Relaxed structures from a DFT study of these cases:
- MoO2Cl2 adsorbed on a full inhibitor layer of trimethoxy(propyl)silane (bound by Si(nPr)(OMe)3 → SiC5H13O2* + CH3O*; 1.3 per nm²) on bare C54-TiSi2(001)
- MoO2Cl2 adsorbed on a full inhibitor layer of trimethoxy(propyl)silane (bound by Si(nPr)(OMe)3 → SiC5H13O2* + CH3O*; 1.3 per nm²), less one molecule per cell, on bare C54-TiSi2(001)
- the reaction MoO2Cl2 → MoO2Cl* + Cl* at a full inhibitor layer of trimethoxy(propyl)silane (bound by Si(nPr)(OMe)3 → SiC5H13O2* + CH3O*; 1.3 per nm²), less one molecule per cell, on bare C54-TiSi2(001)

They can include metastable forms and reference structures, such as a clean host or a free molecule. Learned potentials proposed many of the starting structures, and made any amorphous part.

A slab (C12Cl2H32MoO8Si66Ti32), relaxed in r2SCAN+rVV10 with the first 48 atoms held:
153
Lattice="12.5473 0 0 -1.763 12.492 0 0 0 25" pbc="T T F"
Si 4.962 0.254 6
Ti 2.242 0.781 6
Si 12.07 1.307 6
Si 9.447 1.816 6
Ti 6.727 2.342 6
Si 4.008 2.869 6
Si 1.384 3.377 6
Ti 11.212 3.904 6
Si 8.493 4.43 6
Si 5.869 4.939 6
Ti 3.15 5.465 6
Si 0.43 5.992 6
Si 10.354 6.5 6
Ti 7.634 7.027 6
Si 4.915 7.553 6
Si 2.292 8.062 6
Ti -0.428 8.588 6
Si 9.4 9.115 6
Si 6.776 9.623 6
Ti 4.057 10.15 6
Si 1.338 10.676 6
Si -1.286 11.184 6
Ti 8.542 11.711 6
Si 5.822 12.238 6
Ti 0 0 8.127
Si 9.828 0.527 8.127
Si 7.204 1.035 8.127
Ti 4.485 1.562 8.127
Si 1.765 2.088 8.127
Si 11.689 2.596 8.127
Ti 8.97 3.123 8.127
Si 6.25 3.65 8.127
Si 3.627 4.158 8.127
Ti 0.907 4.684 8.127
Si 10.735 5.211 8.127
Si 8.112 5.719 8.127
Ti 5.392 6.246 8.127
Si 2.673 6.773 8.127
Si 0.049 7.281 8.127
Ti 9.877 7.808 8.127
Si 7.158 8.334 8.127
Si 4.534 8.842 8.127
Ti 1.815 9.369 8.127
Si -0.905 9.896 8.127
Si 9.019 10.404 8.127
Ti 6.299 10.931 8.127
Si 3.58 11.457 8.127
Si 0.956 11.965 8.127
Si 3.577 0.488 10.25
Si 9.87 4.211 10.228
Si 1.815 5.752 10.239
Si 10.793 8.838 10.245
Ti 8.088 9.394 10.25
Ti -0.007 10.929 10.213
Si 0.945 1.046 10.325
Ti 10.777 1.541 10.341
Si 8.081 2.069 10.29
Si 5.39 2.607 10.276
Ti 2.705 3.137 10.28
Si -0.013 3.626 10.314
Ti 7.183 4.704 10.274
Si 4.493 5.193 10.298
Ti -0.869 6.245 10.293
Si 8.937 6.791 10.309
Si 6.322 7.304 10.287
Si 0.898 8.354 10.265
Si 5.38 9.891 10.274
Si 2.715 10.437 10.264
Si 9.843 11.43 10.256
Ti 4.511 12.49 10.292
Ti 3.603 7.796 10.381
Si 7.229 11.981 10.35
Si 5.787 1.352 12.343
Si 3.006 1.715 12.32
Si 10.257 3.063 12.252
Si 7.653 3.278 12.327
Si 2.267 4.617 12.28
Si 6.596 6.07 12.338
Si 11.092 7.638 12.318
Si 3.039 9.287 12.342
Si 0.47 9.582 12.309
Si 5.049 11.089 12.338
Si -0.483 12.182 12.333
Si -0.332 4.851 12.396
Ti 1.288 7.034 12.419
Si 8.499 8.097 12.392
Ti 10.337 10.114 12.405
Si 7.661 10.698 12.435
Si 11.271 0.111 12.486
Ti 5.865 8.63 12.51
Ti 2.209 11.802 12.523
Ti 8.507 0.864 12.64
Ti 4.94 3.769 12.585
Ti 9.401 5.474 12.583
Si 4.044 6.398 12.627
Ti 0.549 2.374 12.652
O 2.248 2.114 13.845
Mo 4.277 1.636 14.315
O 4.79 3.478 14.396
O 9.303 5.62 14.383
H 1.366 8.001 14.442
H 9.807 10.426 14.53
O 2.111 12.063 14.466
Si 11.108 0.902 14.638
O 12.153 2.229 14.633
O 5.325 8.454 14.564
O 9.516 1.452 14.67
H 1.521 6.217 14.682
Si 4.381 7.054 14.855
H -1.136 9.673 14.921
Cl 6.58 0.784 14.973
C 1.502 7.196 15.195
H 8.14 2.842 15.335
C 10.551 10.213 15.325
H 1.561 10.296 15.349
H 9.837 3.344 15.476
H 0.135 4.021 15.481
H 5.683 10.282 15.453
H -0.825 12.027 15.452
C 9.142 2.509 15.587
C 8.91 6.222 15.575
H -0.632 7.043 15.574
H 9.233 7.273 15.591
H 6.978 9.064 15.65
C 5.9 9.228 15.637
C 2.154 11.188 15.576
H 7.82 6.192 15.679
C 0.129 2.966 15.763
O 5.426 6.215 15.791
H 3.193 10.896 15.766
C 2.844 7.429 15.895
H 1.141 2.624 15.98
H 10.018 9.537 15.999
C -1.608 11.512 16.021
C 0.295 7.225 16.124
C 9.714 12.427 16.199
H 2.886 8.455 16.279
H 9.367 5.709 16.43
H 4.176 4.681 16.505
H 1.763 11.698 16.457
H 8.836 11.837 16.485
H 9.148 2.118 16.606
H 12.025 2.829 16.627
H 0.215 8.193 16.626
H 5.472 8.913 16.59
Cl 3.612 1.792 16.687
H 5.896 4.425 16.674
C 5.117 5.184 16.729
H 2.898 6.776 16.774
H 0.392 6.459 16.897
H 11.645 0.648 17.013
H -1.166 11.278 16.994
H 5.088 5.612 17.735

A slab (C12Cl2H32MoO8Si66Ti32), relaxed in r2SCAN+rVV10 with the first 48 atoms held:
153
Lattice="12.5473 0 0 -1.763 12.492 0 0 0 25" pbc="T T F"
Si 4.962 0.254 6
Ti 2.242 0.781 6
Si 12.07 1.307 6
Si 9.447 1.816 6
Ti 6.727 2.342 6
Si 4.008 2.869 6
Si 1.384 3.377 6
Ti 11.212 3.904 6
Si 8.493 4.43 6
Si 5.869 4.939 6
Ti 3.15 5.465 6
Si 0.43 5.992 6
Si 10.354 6.5 6
Ti 7.634 7.027 6
Si 4.915 7.553 6
Si 2.292 8.062 6
Ti -0.428 8.588 6
Si 9.4 9.115 6
Si 6.776 9.623 6
Ti 4.057 10.15 6
Si 1.338 10.676 6
Si -1.286 11.184 6
Ti 8.542 11.711 6
Si 5.822 12.238 6
Ti 0 0 8.127
Si 9.828 0.527 8.127
Si 7.204 1.035 8.127
Ti 4.485 1.562 8.127
Si 1.765 2.088 8.127
Si 11.689 2.596 8.127
Ti 8.97 3.123 8.127
Si 6.25 3.65 8.127
Si 3.627 4.158 8.127
Ti 0.907 4.684 8.127
Si 10.735 5.211 8.127
Si 8.112 5.719 8.127
Ti 5.392 6.246 8.127
Si 2.673 6.773 8.127
Si 0.049 7.281 8.127
Ti 9.877 7.808 8.127
Si 7.158 8.334 8.127
Si 4.534 8.842 8.127
Ti 1.815 9.369 8.127
Si -0.905 9.896 8.127
Si 9.019 10.404 8.127
Ti 6.299 10.931 8.127
Si 3.58 11.457 8.127
Si 0.956 11.965 8.127
Si 3.577 0.488 10.25
Si 9.872 4.21 10.229
Si 1.815 5.751 10.24
Si 10.794 8.839 10.246
Ti 8.088 9.393 10.247
Ti -0.007 10.93 10.211
Si 0.947 1.044 10.327
Ti 10.778 1.54 10.34
Si 8.081 2.07 10.292
Si 5.389 2.608 10.275
Ti 2.705 3.137 10.281
Si -0.014 3.627 10.314
Ti 7.183 4.704 10.275
Si 4.494 5.193 10.297
Ti -0.869 6.246 10.293
Si 8.936 6.792 10.311
Si 6.322 7.303 10.286
Si 0.897 8.357 10.266
Si 5.381 9.89 10.274
Si 2.715 10.438 10.263
Si 9.842 11.429 10.257
Ti 4.512 12.49 10.292
Ti 3.602 7.796 10.381
Si 7.23 11.98 10.354
Si 5.784 1.354 12.338
Si 3.005 1.715 12.32
Si 10.257 3.06 12.253
Si 7.654 3.279 12.328
Si 2.262 4.615 12.283
Si 6.595 6.071 12.337
Si 11.096 7.637 12.316
Si 3.038 9.288 12.341
Si 0.468 9.589 12.31
Si 5.048 11.088 12.337
Si -0.48 12.175 12.336
Si -0.333 4.852 12.395
Ti 1.292 7.038 12.418
Si 8.496 8.105 12.393
Ti 10.339 10.113 12.41
Si 7.667 10.684 12.436
Si 11.269 0.112 12.485
Ti 5.858 8.627 12.51
Ti 2.212 11.802 12.522
Ti 8.497 0.863 12.647
Ti 0.542 2.373 12.647
Ti 4.938 3.767 12.583
Ti 9.401 5.474 12.583
Si 4.045 6.391 12.629
O 2.248 2.11 13.845
Mo 4.279 1.637 14.314
O 4.797 3.475 14.397
O 9.302 5.624 14.383
H 1.365 8.002 14.434
H 9.779 10.43 14.52
O 2.121 12.063 14.465
Si 11.11 0.903 14.638
O 12.157 2.228 14.632
O 5.321 8.453 14.564
O 9.519 1.455 14.677
H 1.511 6.218 14.69
Si 4.375 7.055 14.857
H -1.165 9.662 14.893
Cl 6.594 0.787 14.961
C 1.495 7.202 15.193
C 10.529 10.205 15.307
H 8.139 2.831 15.363
H 1.541 10.31 15.357
H 5.671 10.286 15.448
H -0.828 12.006 15.443
H 9.831 3.361 15.454
H 0.043 4.043 15.488
C 9.153 2.516 15.592
C 8.896 6.223 15.572
H -0.639 7.065 15.573
H 9.195 7.28 15.582
C 5.891 9.233 15.636
C 2.16 11.188 15.575
H 7.807 6.169 15.676
H 6.97 9.072 15.652
H 3.194 10.87 15.748
C 0.116 2.986 15.754
O 5.417 6.218 15.8
H 1.153 2.705 15.935
C 2.838 7.437 15.893
H 9.997 9.527 15.979
C -1.615 11.495 16.01
C 0.289 7.249 16.122
C 9.717 12.423 16.195
H 2.881 8.465 16.27
H 9.365 5.724 16.43
H 4.152 4.69 16.504
H 1.793 11.707 16.461
H 8.834 11.841 16.485
H 9.191 2.138 16.616
H 12.052 2.795 16.637
H 0.213 8.224 16.61
H 5.461 8.921 16.589
Cl 3.618 1.792 16.686
H 5.869 4.417 16.672
C 5.098 5.183 16.732
H 2.89 6.789 16.776
H 0.381 6.492 16.904
H 11.66 0.64 17.01
H -1.174 11.251 16.981
H 5.071 5.605 17.741

A slab (C12H32O6Si66Ti32), relaxed in r2SCAN+rVV10 with the first 48 atoms held:
148
Lattice="12.5473 0 0 -1.763 12.492 0 0 0 25" pbc="T T F"
Si 4.962 0.254 6
Ti 2.242 0.781 6
Si 12.07 1.307 6
Si 9.447 1.816 6
Ti 6.727 2.342 6
Si 4.008 2.869 6
Si 1.384 3.377 6
Ti 11.212 3.904 6
Si 8.493 4.43 6
Si 5.869 4.939 6
Ti 3.15 5.465 6
Si 0.43 5.992 6
Si 10.354 6.5 6
Ti 7.634 7.027 6
Si 4.915 7.553 6
Si 2.292 8.062 6
Ti -0.428 8.588 6
Si 9.4 9.115 6
Si 6.776 9.623 6
Ti 4.057 10.15 6
Si 1.338 10.676 6
Si -1.286 11.184 6
Ti 8.542 11.711 6
Si 5.822 12.238 6
Ti 0 0 8.127
Si 9.828 0.527 8.127
Si 7.204 1.035 8.127
Ti 4.485 1.562 8.127
Si 1.765 2.088 8.127
Si 11.689 2.596 8.127
Ti 8.97 3.123 8.127
Si 6.25 3.65 8.127
Si 3.627 4.158 8.127
Ti 0.907 4.684 8.127
Si 10.735 5.211 8.127
Si 8.112 5.719 8.127
Ti 5.392 6.246 8.127
Si 2.673 6.773 8.127
Si 0.049 7.281 8.127
Ti 9.877 7.808 8.127
Si 7.158 8.334 8.127
Si 4.534 8.842 8.127
Ti 1.815 9.369 8.127
Si -0.905 9.896 8.127
Si 9.019 10.404 8.127
Ti 6.299 10.931 8.127
Si 3.58 11.457 8.127
Si 0.956 11.965 8.127
Ti 2.722 3.128 10.25
Si 9.845 4.242 10.223
Ti -0.867 6.245 10.239
Si 0.923 8.304 10.242
Ti 8.108 9.38 10.233
Si 3.543 0.547 10.334
Si 0.943 1.081 10.288
Si 8.077 2.057 10.261
Si 5.429 2.548 10.286
Si -0.027 3.667 10.313
Ti 7.156 4.698 10.292
Si 4.48 5.195 10.273
Si 1.857 5.675 10.297
Si 8.932 6.793 10.326
Si 6.318 7.34 10.274
Si 10.816 8.793 10.272
Si 5.36 9.925 10.319
Si 2.724 10.442 10.267
Ti 0.011 10.943 10.312
Si 9.88 11.412 10.25
Si 7.243 11.94 10.321
Ti 4.512 12.491 10.254
Ti 10.765 1.537 10.353
Ti 3.603 7.785 10.359
Si 10.265 3.107 12.23
Si 7.679 3.245 12.303
Si 6.594 6.129 12.312
Si 3.103 9.273 12.327
Si 0.529 9.454 12.304
Si 5.796 1.279 12.401
Ti 4.995 3.875 12.389
Si -0.387 4.985 12.397
Ti 1.331 7.006 12.408
Si 11.126 7.509 12.372
Si 8.518 8.145 12.418
Ti 10.394 10.095 12.384
Si 7.687 10.613 12.422
Si 5.056 11.26 12.435
Si -0.542 12.384 12.361
Si 11.216 0.022 12.476
Ti 8.562 0.824 12.523
Si 3.111 1.923 12.461
Ti 0.402 2.397 12.531
Si 2.282 4.35 12.462
Ti 5.867 8.647 12.532
Ti 9.353 5.48 12.611
Si 3.964 6.327 12.566
Ti 2.232 11.724 12.624
O 9.142 5.53 14.443
H 1.198 7.765 14.449
O 2.086 11.813 14.439
H 9.819 10.414 14.54
Si 10.97 0.837 14.594
O 9.316 1.245 14.608
O 12.01 2.196 14.577
O 5.486 8.272 14.6
H 4.712 4.061 14.749
Si 4.276 7.058 14.75
H 6.391 4.72 14.924
H -1.078 9.781 14.937
H 1.603 6.153 15.121
H 11.285 4.033 15.226
H 8.764 3.124 15.301
C 10.569 10.255 15.339
C 5.41 4.626 15.404
C 1.525 7.221 15.361
H 3.292 0.96 15.54
C 11.998 3.266 15.542
C 8.861 6.338 15.54
H 7.821 6.693 15.51
H 6.884 9.434 15.548
H -0.92 12.127 15.458
C 3.89 0.04 15.622
H 7.593 1.806 15.577
C 8.651 2.072 15.58
H 0.453 3.693 15.581
H 9.515 7.221 15.552
H 2.852 8.896 15.665
C 5.84 9.148 15.682
H 5.21 10.041 15.651
O 4.864 5.877 15.756
C 2.884 7.806 15.769
H 4.923 0.329 15.863
H -0.538 7.058 16.009
H 10.09 9.542 16.014
C 10.873 11.578 16.033
C 9.604 12.439 16.2
H 5.513 4.028 16.312
C 0.419 7.429 16.386
H 11.727 2.878 16.527
H 9.01 5.783 16.476
H 8.758 11.811 16.502
H 1.731 11.931 16.451
H 9.072 1.889 16.572
H 0.306 8.49 16.623
H 5.716 8.627 16.633
H 3.082 7.581 16.824
H 11.506 0.682 17.002
H -1.225 11.374 17.01
H 0.654 6.902 17.315

A slab (C6Cl2H16MoO5Si65Ti32), relaxed in r2SCAN+rVV10 with the first 48 atoms held:
127
Lattice="12.5473 0 0 -1.763 12.492 0 0 0 25" pbc="T T F"
Si 4.962 0.254 6
Ti 2.242 0.781 6
Si 12.07 1.307 6
Si 9.447 1.816 6
Ti 6.727 2.342 6
Si 4.008 2.869 6
Si 1.384 3.377 6
Ti 11.212 3.904 6
Si 8.493 4.43 6
Si 5.869 4.939 6
Ti 3.15 5.465 6
Si 0.43 5.992 6
Si 10.354 6.5 6
Ti 7.634 7.027 6
Si 4.915 7.553 6
Si 2.292 8.062 6
Ti -0.428 8.588 6
Si 9.4 9.115 6
Si 6.776 9.623 6
Ti 4.057 10.15 6
Si 1.338 10.676 6
Si -1.286 11.184 6
Ti 8.542 11.711 6
Si 5.822 12.238 6
Ti 0 0 8.127
Si 9.828 0.527 8.127
Si 7.204 1.035 8.127
Ti 4.485 1.562 8.127
Si 1.765 2.088 8.127
Si 11.689 2.596 8.127
Ti 8.97 3.123 8.127
Si 6.25 3.65 8.127
Si 3.627 4.158 8.127
Ti 0.907 4.684 8.127
Si 10.735 5.211 8.127
Si 8.112 5.719 8.127
Ti 5.392 6.246 8.127
Si 2.673 6.773 8.127
Si 0.049 7.281 8.127
Ti 9.877 7.808 8.127
Si 7.158 8.334 8.127
Si 4.534 8.842 8.127
Ti 1.815 9.369 8.127
Si -0.905 9.896 8.127
Si 9.019 10.404 8.127
Ti 6.299 10.931 8.127
Si 3.58 11.457 8.127
Si 0.956 11.965 8.127
Si 9.846 4.203 10.202
Ti 11.629 6.265 10.209
Si 6.312 7.316 10.249
Ti 8.099 9.374 10.236
Si 3.576 0.497 10.272
Si 0.924 1.079 10.312
Si 8.057 2.066 10.271
Si 5.402 2.589 10.281
Ti 2.703 3.128 10.265
Si -0.035 3.69 10.337
Ti 7.175 4.69 10.312
Si 4.438 5.221 10.334
Si 1.813 5.789 10.266
Si 8.927 6.82 10.275
Ti 3.621 7.8 10.309
Si 0.913 8.29 10.268
Si 10.835 8.799 10.287
Si 5.367 9.909 10.276
Si 2.725 10.408 10.287
Ti 0.012 10.932 10.32
Si 9.876 11.41 10.258
Si 7.246 11.935 10.318
Ti 4.523 12.482 10.276
Ti 10.756 1.542 10.373
Si 10.304 3.136 12.249
Si 3.209 1.718 12.3
Si 7.718 3.249 12.339
Si 2.146 4.399 12.31
Si 6.702 6.187 12.344
Si 0.604 9.477 12.332
Si 5.822 1.373 12.366
Si -0.487 5.085 12.399
Ti 9.351 5.48 12.366
Si 11.145 7.467 12.394
Si 8.567 8.136 12.42
Ti 5.856 8.619 12.404
Si 3.186 9.237 12.369
Ti 10.419 10.102 12.408
Si 7.725 10.598 12.426
Si 5.117 11.157 12.386
Si -0.519 12.392 12.391
Si 11.245 0.041 12.491
Ti 8.547 0.798 12.523
Ti 4.923 3.885 12.484
Si 4.178 6.466 12.505
Ti 0.472 2.453 12.626
Ti 1.397 6.958 12.623
Ti 2.269 11.732 12.618
O 1.707 3.66 13.873
Mo 2.87 5.249 14.389
O 2.21 11.864 14.411
O 1.736 6.727 14.453
H 9.865 10.402 14.511
Si 10.921 0.813 14.615
O 9.243 1.153 14.577
O 11.875 2.209 14.598
Cl 5.03 4.119 14.869
H -1.023 9.798 14.955
H 11.958 4.143 15.325
C 10.599 10.246 15.327
H 3.308 0.973 15.515
H 7.438 1.612 15.46
H 8.65 2.909 15.52
H -0.95 12.149 15.507
C 3.922 0.069 15.617
C 8.494 1.831 15.606
C 12.032 3.127 15.711
H 4.93 0.375 15.921
H 10.112 9.513 15.973
C 10.843 11.567 16.049
H 0.469 2.995 16.154
C 9.546 12.39 16.202
H 11.247 2.951 16.449
H 1.736 11.926 16.402
H 8.714 11.734 16.479
H 8.814 1.475 16.588
Cl 2.441 4.807 16.708
H 11.416 0.626 17.015
H -1.277 11.358 17.033

A slab (C6Cl2H16MoO5Si65Ti32), relaxed in r2SCAN+rVV10 with the first 48 atoms held:
127
Lattice="12.5473 0 0 -1.763 12.492 0 0 0 25" pbc="T T F"
Si 4.962 0.254 6
Ti 2.242 0.781 6
Si 12.07 1.307 6
Si 9.447 1.816 6
Ti 6.727 2.342 6
Si 4.008 2.869 6
Si 1.384 3.377 6
Ti 11.212 3.904 6
Si 8.493 4.43 6
Si 5.869 4.939 6
Ti 3.15 5.465 6
Si 0.43 5.992 6
Si 10.354 6.5 6
Ti 7.634 7.027 6
Si 4.915 7.553 6
Si 2.292 8.062 6
Ti -0.428 8.588 6
Si 9.4 9.115 6
Si 6.776 9.623 6
Ti 4.057 10.15 6
Si 1.338 10.676 6
Si -1.286 11.184 6
Ti 8.542 11.711 6
Si 5.822 12.238 6
Ti 0 0 8.127
Si 9.828 0.527 8.127
Si 7.204 1.035 8.127
Ti 4.485 1.562 8.127
Si 1.765 2.088 8.127
Si 11.689 2.596 8.127
Ti 8.97 3.123 8.127
Si 6.25 3.65 8.127
Si 3.627 4.158 8.127
Ti 0.907 4.684 8.127
Si 10.735 5.211 8.127
Si 8.112 5.719 8.127
Ti 5.392 6.246 8.127
Si 2.673 6.773 8.127
Si 0.049 7.281 8.127
Ti 9.877 7.808 8.127
Si 7.158 8.334 8.127
Si 4.534 8.842 8.127
Ti 1.815 9.369 8.127
Si -0.905 9.896 8.127
Si 9.019 10.404 8.127
Ti 6.299 10.931 8.127
Si 3.58 11.457 8.127
Si 0.956 11.965 8.127
Ti 2.691 3.13 10.234
Si 9.884 4.194 10.197
Ti -0.878 6.242 10.231
Si 8.941 6.774 10.237
Ti 6.276 0.001 10.292
Si 3.552 0.556 10.316
Si 0.939 1.064 10.285
Si 8.038 2.099 10.286
Si 5.395 2.606 10.308
Si -0.01 3.662 10.3
Ti 7.189 4.678 10.264
Si 4.486 5.168 10.291
Si 1.847 5.706 10.304
Si 6.28 7.331 10.325
Ti 3.6 7.811 10.288
Si 0.928 8.287 10.277
Si 10.836 8.794 10.265
Ti 8.112 9.366 10.291
Si 5.365 9.882 10.315
Si 2.706 10.45 10.278
Ti 0.008 10.935 10.298
Si 9.879 11.417 10.251
Si 7.207 11.977 10.289
Ti 10.766 1.542 10.361
Si 10.236 3.086 12.234
Si 7.675 3.323 12.349
Si 6.793 6.014 12.343
Si 4.041 6.363 12.319
Si 8.644 7.928 12.344
Si 3.07 9.257 12.322
Si 0.503 9.474 12.333
Si 5.758 1.381 12.39
Si 3.107 1.849 12.412
Si 2.188 4.39 12.383
Si -0.407 4.97 12.376
Ti 9.455 5.476 12.369
Si 11.199 7.516 12.379
Ti 10.37 10.093 12.369
Si 7.615 10.792 12.363
Si 5.028 11.132 12.412
Si -0.522 12.35 12.356
Si 11.257 0.049 12.479
Ti 8.513 0.821 12.506
Ti 0.413 2.387 12.519
Ti 4.935 3.936 12.575
Ti 1.386 7.005 12.603
Ti 2.225 11.722 12.633
Ti 5.748 8.5 12.674
H 9.687 10.435 14.434
O 2.181 11.568 14.422
Mo 5.797 6.276 14.488
O 5.556 8.171 14.483
Si 10.986 0.858 14.594
O 9.335 1.278 14.572
O 12.049 2.2 14.556
Cl 1.637 6.988 14.889
H -1.295 9.626 14.892
Cl 4.662 4.183 15.002
O 7.345 5.922 15.14
H 11.447 4.029 15.34
C 10.383 10.181 15.26
H 8.61 3.058 15.372
H 0.625 3.64 15.519
H -0.957 11.958 15.451
H 7.599 1.618 15.634
C 8.622 1.99 15.607
C -0.385 3.234 15.56
C 2.279 10.852 15.617
H 1.497 10.085 15.666
H 3.25 10.348 15.678
H 9.803 9.503 15.89
C 10.781 11.457 15.994
C 9.587 12.418 16.179
H 11.971 2.815 16.549
H 2.173 11.531 16.469
H 8.698 11.856 16.486
H 9.103 1.817 16.572
H 11.559 0.636 16.988
H -1.355 11.185 16.97

A slab (C6Cl2H16MoO5Si65Ti32), relaxed in r2SCAN+rVV10 with the first 48 atoms held:
127
Lattice="12.5473 0 0 -1.763 12.492 0 0 0 25" pbc="T T F"
Si 4.962 0.254 6
Ti 2.242 0.781 6
Si 12.07 1.307 6
Si 9.447 1.816 6
Ti 6.727 2.342 6
Si 4.008 2.869 6
Si 1.384 3.377 6
Ti 11.212 3.904 6
Si 8.493 4.43 6
Si 5.869 4.939 6
Ti 3.15 5.465 6
Si 0.43 5.992 6
Si 10.354 6.5 6
Ti 7.634 7.027 6
Si 4.915 7.553 6
Si 2.292 8.062 6
Ti -0.428 8.588 6
Si 9.4 9.115 6
Si 6.776 9.623 6
Ti 4.057 10.15 6
Si 1.338 10.676 6
Si -1.286 11.184 6
Ti 8.542 11.711 6
Si 5.822 12.238 6
Ti 0 0 8.127
Si 9.828 0.527 8.127
Si 7.204 1.035 8.127
Ti 4.485 1.562 8.127
Si 1.765 2.088 8.127
Si 11.689 2.596 8.127
Ti 8.97 3.123 8.127
Si 6.25 3.65 8.127
Si 3.627 4.158 8.127
Ti 0.907 4.684 8.127
Si 10.735 5.211 8.127
Si 8.112 5.719 8.127
Ti 5.392 6.246 8.127
Si 2.673 6.773 8.127
Si 0.049 7.281 8.127
Ti 9.877 7.808 8.127
Si 7.158 8.334 8.127
Si 4.534 8.842 8.127
Ti 1.815 9.369 8.127
Si -0.905 9.896 8.127
Si 9.019 10.404 8.127
Ti 6.299 10.931 8.127
Si 3.58 11.457 8.127
Si 0.956 11.965 8.127
Si 9.886 4.149 10.231
Ti 11.654 6.241 10.248
Si 8.966 6.754 10.236
Si 7.186 12.019 10.236
Ti 6.269 0.012 10.284
Si 3.568 0.51 10.263
Si 0.92 1.056 10.296
Ti 10.747 1.548 10.326
Si 8.02 2.107 10.28
Si 5.38 2.629 10.286
Ti 2.679 3.134 10.293
Si -0.031 3.649 10.298
Ti 7.195 4.689 10.264
Si 4.461 5.203 10.318
Si 1.833 5.775 10.302
Si 6.336 7.29 10.291
Ti 3.623 7.806 10.266
Si 0.906 8.31 10.287
Si 10.831 8.812 10.299
Ti 8.121 9.362 10.302
Si 5.397 9.874 10.281
Si 2.724 10.407 10.287
Ti 0.001 10.932 10.291
Si 9.858 11.472 10.294
Si 3.143 1.663 12.317
Si 10.235 2.989 12.305
Si 8.674 7.895 12.323
Si 3.167 9.201 12.333
Si 7.653 10.87 12.265
Si 5.028 11.088 12.331
Si 5.707 1.415 12.357
Si 7.663 3.346 12.371
Si 2.087 4.466 12.369
Si -0.455 4.906 12.393
Ti 9.421 5.432 12.378
Si 6.773 6.077 12.381
Si 4.254 6.579 12.41
Si 11.19 7.516 12.395
Si 0.553 9.542 12.361
Ti 10.324 10.15 12.42
Si -0.561 12.305 12.365
Ti 8.394 0.755 12.483
Si 11.153 0.3 12.619
Ti 0.463 2.364 12.562
Ti 5.95 8.64 12.57
Ti 2.272 11.693 12.614
Ti 4.9 3.941 12.658
Ti 1.393 7.029 12.685
Mo 3.162 5.498 14.187
H 9.336 10.413 14.344
O 2.292 11.534 14.404
O 8.676 0.563 14.537
O 4.529 4.202 14.468
O 1.783 6.773 14.497
H 10.973 9.681 14.73
Si 10.346 0.901 14.812
Cl 6.237 8.789 14.848
Cl 0.808 2.286 14.852
C 10.075 10.169 15.137
H 6.788 0.199 15.264
O 10.136 2.452 15.297
H -1.374 12.01 15.369
C 7.669 0.775 15.549
H 1.816 9.834 15.453
H 7.424 1.837 15.605
C 2.305 10.806 15.595
H 11.327 4.07 15.744
H 9.557 9.422 15.742
H 3.337 10.624 15.914
C 10.428 11.428 15.919
C 9.207 12.31 16.227
C 10.72 3.317 16.251
H 1.782 11.364 16.378
H 8.045 0.424 16.511
H 8.377 11.686 16.58
H 9.911 3.807 16.797
H 10.905 11.127 16.857
H 11.21 0.501 17.049
H 11.358 2.779 16.954
